Relaxed surfaces of La2Pt6Ga (C2/m)

Miller indices refer to the conventional cell with roughly a = 9.8 Å, b = 5.7 Å, c = 6.4 Å, beta = 104.2°. A slab's termination, or an adsorbate's site, needn't be the most stable one. Unless it was free, the lattice is the bulk crystal's, which may come from another functional.

A (001) slab (2 Ga, 4 La and 12 Pt atoms), relaxed in RPBE:
18
Lattice="5.7575 0 0 2.8649 4.9941 0 0 0 25.7877" pbc="T T F"
Pt 0.163 0.094 7.922
Pt 2.961 0.099 7.899
Pt 1.559 2.519 7.899
La 4.439 2.571 8.813
Ga 7.283 4.218 9.806
La 1.577 0.913 10.717
Pt 4.472 0.974 11.707
Pt 3.07 3.394 11.707
Pt 5.868 3.399 11.748
Pt 7.384 4.277 14.04
Pt 5.915 1.707 14.081
Pt 4.424 4.281 14.081
La 3.052 1.768 15.071
Ga 5.968 3.457 15.982
La 0.19 0.11 16.975
Pt 3.07 0.162 17.889
Pt 1.669 2.583 17.889
Pt 4.467 2.587 17.866

A (001) slab with H added as an adsorbate (2 Ga, 1 H, 4 La and 12 Pt atoms), relaxed in RPBE with the first 12 atoms held:
19
Lattice="5.7575 0 0 2.8649 4.9941 0 0 0 25.7877" pbc="T T F"
Pt 2.961 0.099 6.649
Pt 1.559 2.519 6.649
Pt 0.163 0.094 6.672
La 4.439 2.571 7.563
Ga 7.283 4.218 8.556
La 1.577 0.913 9.467
Pt 4.472 0.974 10.457
Pt 3.07 3.394 10.457
Pt 5.868 3.399 10.498
Pt 5.915 1.707 12.831
Pt 4.424 4.281 12.831
Pt 7.384 4.277 12.79
La 3.054 1.769 13.789
Ga 5.958 3.451 14.742
La 0.166 0.096 15.711
Pt 4.47 2.589 16.612
Pt 3.044 0.211 16.683
Pt 1.698 2.536 16.683
H 6.967 4.035 17.513

A (001) slab with H added as an adsorbate (2 Ga, 1 H, 4 La and 12 Pt atoms), relaxed in RPBE with the first 12 atoms held:
19
Lattice="5.7575 0 0 2.8649 4.9941 0 0 0 25.7877" pbc="T T F"
Pt 2.961 0.099 6.649
Pt 1.559 2.519 6.649
Pt 0.163 0.094 6.672
La 4.439 2.571 7.563
Ga 7.283 4.218 8.556
La 1.577 0.913 9.467
Pt 4.472 0.974 10.457
Pt 3.07 3.394 10.457
Pt 5.868 3.399 10.498
Pt 5.915 1.707 12.831
Pt 4.424 4.281 12.831
Pt 7.384 4.277 12.79
La 3.046 1.764 13.747
Ga 5.96 3.452 14.727
La 0.188 0.109 15.709
Pt 3.069 0.183 16.689
Pt 1.686 2.571 16.689
Pt 4.439 2.571 16.665
H 5.94 3.44 17.404

A (001) slab with H added as an adsorbate (2 Ga, 1 H, 4 La and 12 Pt atoms), relaxed in RPBE with the first 12 atoms held:
19
Lattice="5.7575 0 0 2.8649 4.9941 0 0 0 25.7877" pbc="T T F"
Pt 2.961 0.099 6.649
Pt 1.559 2.519 6.649
Pt 0.163 0.094 6.672
La 4.439 2.571 7.563
Ga 7.283 4.218 8.556
La 1.577 0.913 9.467
Pt 4.472 0.974 10.457
Pt 3.07 3.394 10.457
Pt 5.868 3.399 10.498
Pt 5.915 1.707 12.831
Pt 4.424 4.281 12.831
Pt 7.384 4.277 12.79
La 3.049 1.766 13.81
Ga 5.959 3.451 14.699
La 0.192 0.111 15.712
Pt 3.074 0.09 16.707
Pt 1.608 2.622 16.707
Pt 4.526 2.621 16.687
H 3.077 1.782 17.431

A (001) slab with CH3 added as an adsorbate (1 C, 2 Ga, 3 H, 4 La and 12 Pt atoms), relaxed in RPBE with the first 12 atoms held:
22
Lattice="5.7575 0 0 2.8649 4.9941 0 0 0 25.7877" pbc="T T F"
Pt 2.961 0.099 6.649
Pt 1.559 2.519 6.649
Pt 0.163 0.094 6.672
La 4.439 2.571 7.563
Ga 7.283 4.218 8.556
La 1.577 0.913 9.467
Pt 4.472 0.974 10.457
Pt 3.07 3.394 10.457
Pt 5.868 3.399 10.498
Pt 5.915 1.707 12.831
Pt 4.424 4.281 12.831
Pt 7.384 4.277 12.79
La 3.054 1.77 13.807
Ga 5.932 3.437 14.763
La 0.233 0.138 15.775
Pt 3.154 0.231 16.631
Pt 1.761 2.63 16.633
Pt 4.584 2.668 16.845
C 4.533 2.667 18.98
H 5.273 1.935 19.331
H 4.818 3.666 19.332
H 3.541 2.4 19.36
